Relaxed point defects in Ba5Ta2O10 (C2)

Each is one defect in a periodic cell, named by the atoms that it adds and removes. Nearby atoms may have rearranged, and its site needn't be the most stable one. Unless it was free, the lattice is the bulk crystal's, which may come from another functional.

One interstitial O atom (Ba5O11Ta2), relaxed in r2SCAN with the lattice free:
18
Lattice="0.0141 -5.9388 0.0129 5.108 8.896 -0.0129 -3.4084 -0.011 9.2544" pbc="T T T"
O 0.478 -0.63 0.019
Ba 3.415 5.854 0.46
O 2.504 1.568 2.234
O 0.113 -2.971 2.329
O 2.543 4.338 2.343
Ba 0 -0.035 2.486
Ta 1.705 2.934 3.316
Ba -1.691 -3.014 4.639
O -1.686 -0.052 4.647
O 0.863 1.447 4.619
O 0.871 4.411 4.627
Ta 0.023 -0.066 5.95
Ba 1.721 2.899 6.78
O 1.643 5.896 6.91
O -0.751 -1.475 6.95
O -0.761 1.308 7.032
Ba -1.716 -3.003 8.806
O 1.444 3.61 9.247
